Relaxed surfaces of TeB2O6 (P21/c)

Miller indices refer to the conventional cell with roughly a = 8.1 Å, b = 5.0 Å, c = 9.4 Å, beta = 90.3°. A slab's termination, or an adsorbate's site, needn't be the most stable one. Unless it was free, the lattice is the bulk crystal's, which may come from another functional.

A (011) slab (24 B, 72 O and 12 Te atoms), relaxed in r2SCAN+D4:
108
Lattice="8.0887 0 0 -0.0519 10.59 0 0 0 27.6516" pbc="T T F"
O 7.606 1.003 6.565
O 5.514 5.742 6.974
O 4.716 1.645 7.564
O 7.518 7.482 7.816
Te 6.584 1.358 7.95
O 6.507 3.298 8.087
O 1.738 8.068 8.166
O 4.778 8.136 8.158
O 3.156 3.219 8.429
Te 5.899 6.562 8.485
O 6.062 10.132 8.504
B 4.197 2.373 8.603
O 0.676 3.639 8.582
B 7.463 4.093 8.649
B 0.456 7.775 8.573
B 4.909 9.416 8.557
O 3.759 10.033 9.091
O 7.177 5.282 9.245
O 1.027 10.328 9.165
O 7.607 1.434 9.595
O 4.491 5.718 9.561
B 0.809 0.985 9.66
Te 2.303 9.038 9.722
O 4.818 2.19 9.831
O 2.146 5.533 9.813
Te 2.004 3.628 9.906
B 3.31 6.253 9.894
O 0.403 8.012 10.015
O 1.818 1.731 10.183
O 6.186 7.563 10.233
O 3.211 7.545 10.425
B 7.241 8.237 10.671
B 4.665 3.057 10.888
O 3.444 3.585 11.197
O 0.714 3.846 11.29
O 2.239 9.795 11.462
O 5.794 3.342 11.593
O 7.272 9.177 11.671
O 4.566 9.694 11.901
B 0.617 4.88 12.172
B 3.342 10.255 12.16
O 7.462 5.297 12.565
O 1.753 5.506 12.62
O 4.814 5.595 12.75
O 6.343 0.848 12.936
O 3.238 0.714 13.014
Te 6.045 9.545 13.114
O 0.604 1.053 13.209
B 4.682 6.879 13.208
B 7.437 1.592 13.298
Te 6.041 4.234 13.255
O 5.796 7.67 13.264
O 3.455 7.365 13.569
O 7.305 2.881 13.726
O 0.765 7.677 13.856
O 4.614 3.193 14.013
O 2.274 2.887 14.317
Te 2.028 6.323 14.326
B 0.633 8.965 14.284
B 3.388 3.679 14.374
O 7.465 9.505 14.373
Te 2.025 1.013 14.467
O 1.727 9.71 14.646
O 4.832 9.843 14.567
O 3.256 4.963 14.832
O 6.316 5.052 14.962
O 0.607 5.261 15.017
B 4.727 0.302 15.422
B 7.453 5.678 15.41
O 3.504 0.864 15.681
O 0.797 1.381 15.911
O 2.275 7.216 15.989
O 5.83 0.762 16.119
O 7.355 6.712 16.292
O 4.625 6.973 16.385
B 3.404 7.501 16.694
B 0.829 2.321 16.911
O 4.859 3.013 17.157
O 1.883 2.995 17.349
O 6.251 8.827 17.398
O 7.666 2.546 17.567
B 4.759 4.305 17.688
Te 6.066 6.93 17.676
O 5.923 5.025 17.769
O 3.251 8.368 17.75
Te 5.766 1.52 17.859
B 7.261 9.573 17.922
O 3.578 4.839 18.021
O 0.462 9.124 17.987
O 0.893 5.276 18.337
O 7.042 0.23 18.416
O 4.311 0.525 18.491
B 0.606 6.465 18.933
B 3.16 1.142 19.025
B 7.614 2.783 19.009
O 7.393 6.919 19
B 3.873 8.184 18.978
O 2.008 0.426 19.078
Te 2.17 3.996 19.097
O 4.914 7.338 19.153
O 3.292 2.422 19.424
O 6.331 2.49 19.416
O 1.563 7.259 19.495
Te 1.486 9.2 19.632
O 0.551 3.075 19.766
O 3.354 8.913 20.018
O 2.556 4.816 20.608
O 0.464 9.555 21.017

A (001) slab (16 B, 48 O and 8 Te atoms), relaxed in r2SCAN+D4:
72
Lattice="5.1073 0 0 0 8.0887 0 0 0 33.2634" pbc="T T F"
O 4.727 6.415 7.553
O 4.024 0.441 7.962
O 4.933 5.045 7.961
Te 5.061 2.059 8.498
B 4.2 7.293 8.488
B 0.906 4.837 8.81
O 1.153 3.564 9.185
O 1.665 5.905 9.199
O 1.142 0.849 9.383
O 3.969 7.065 9.827
O 3.996 2.194 10.083
O 3.745 4.53 10.31
B 1.436 0.711 10.722
Te 2.7 6.05 10.791
B 3.785 3.298 10.876
O 1.64 7.559 11.262
O 1.473 1.799 11.555
O 1.515 4.893 11.749
O 3.673 3.176 12.234
O 3.717 6.281 12.397
O 3.662 0.563 12.648
B 1.329 4.714 13.099
Te 2.513 1.995 13.165
B 3.784 7.398 13.188
O 1.386 3.465 13.667
O 1.039 5.805 13.872
O 1.422 0.741 14.096
O 4.018 7.273 14.533
O 3.517 2.237 14.771
O 3.961 4.572 14.909
B 1.185 0.626 15.446
B 3.835 3.344 15.504
Te 0.001 6.01 15.461
O 1.113 7.464 16.006
O 1.051 1.752 16.212
O 1.114 4.777 16.398
O 3.993 3.208 16.866
O 4.057 6.233 17.051
O 3.994 0.521 17.257
Te 5.106 1.975 17.802
B 1.272 4.641 17.759
B 3.923 7.359 17.817
O 1.146 3.413 18.355
O 1.59 5.748 18.493
O 1.089 0.712 18.731
O 3.685 7.244 19.167
O 4.068 2.18 19.391
O 3.721 4.52 19.596
B 1.323 0.587 20.076
Te 2.594 5.99 20.098
B 3.778 3.271 20.165
O 1.445 7.422 20.615
O 1.39 1.704 20.866
O 1.434 4.809 21.029
O 3.592 3.092 21.514
O 3.634 6.186 21.708
O 3.467 0.426 22.001
B 1.323 4.687 22.388
Te 2.408 1.935 22.472
B 3.671 7.274 22.541
O 1.362 3.455 22.954
O 1.111 5.791 23.181
O 1.138 0.92 23.437
O 3.965 7.136 23.881
O 3.442 2.08 24.064
O 3.955 4.421 24.078
B 4.201 3.148 24.453
B 0.908 0.692 24.775
Te 0.046 5.926 24.766
O 0.174 2.94 25.302
O 1.083 7.544 25.301
O 0.38 1.57 25.71

A (100) slab (16 B, 48 O and 8 Te atoms), relaxed in r2SCAN+D4:
72
Lattice="5.1073 0 0 0 9.2772 0 0 0 31.5843" pbc="T T F"
O 5.106 2.57 8.292
O 2.555 7.208 8.292
O 1.249 0.042 8.542
O 1.305 4.68 8.542
B 1.07 3.354 8.789
B 1.484 7.992 8.789
O 1.768 2.588 9.704
O 0.786 7.227 9.704
Te 0.32 1.267 9.753
Te 2.233 5.906 9.753
O 3.645 4.577 9.918
O 4.016 9.216 9.918
O 4.381 2.443 10.887
O 3.28 7.082 10.887
B 3.845 3.702 10.997
B 3.816 8.34 10.997
O 1.206 0.51 11.257
O 1.348 5.149 11.257
O 3.625 4.16 12.285
O 4.036 8.799 12.285
B 1.315 1.117 12.49
B 1.239 5.756 12.49
O 1.589 2.452 12.552
O 0.964 7.091 12.552
O 1.145 0.356 13.61
O 1.408 4.995 13.61
Te 2.608 3.499 13.766
Te 5.053 8.138 13.766
O 3.758 2 13.997
O 3.903 6.639 13.997
O 3.664 4.508 14.984
O 3.997 9.147 14.984
B 3.957 1.236 15.12
B 3.704 5.875 15.12
O 1.538 2.862 15.236
O 1.016 7.501 15.236
O 4.092 1.822 16.349
O 3.569 6.46 16.349
B 1.403 3.447 16.464
B 1.151 8.086 16.464
O 1.111 0.175 16.6
O 1.443 4.814 16.6
O 1.204 2.684 17.587
O 1.35 7.322 17.587
Te 0.055 1.185 17.819
Te 2.499 5.824 17.819
O 3.699 4.328 17.974
O 3.962 8.966 17.974
O 4.143 2.231 19.032
O 3.518 6.87 19.032
B 3.868 3.566 19.094
B 3.793 8.205 19.094
O 1.071 0.523 19.299
O 1.482 5.162 19.299
O 3.759 4.173 20.327
O 3.902 8.812 20.327
B 1.291 0.982 20.587
B 1.263 5.621 20.587
O 1.827 2.241 20.697
O 0.726 6.879 20.697
O 1.091 0.107 21.666
O 1.463 4.745 21.666
Te 2.874 3.416 21.831
Te 4.787 8.055 21.831
O 4.322 2.095 21.881
O 3.339 6.734 21.881
B 3.623 1.33 22.795
B 4.038 5.969 22.795
O 3.858 0.003 23.043
O 3.803 4.642 23.043
O 2.552 2.114 23.292
O 0.001 6.753 23.292
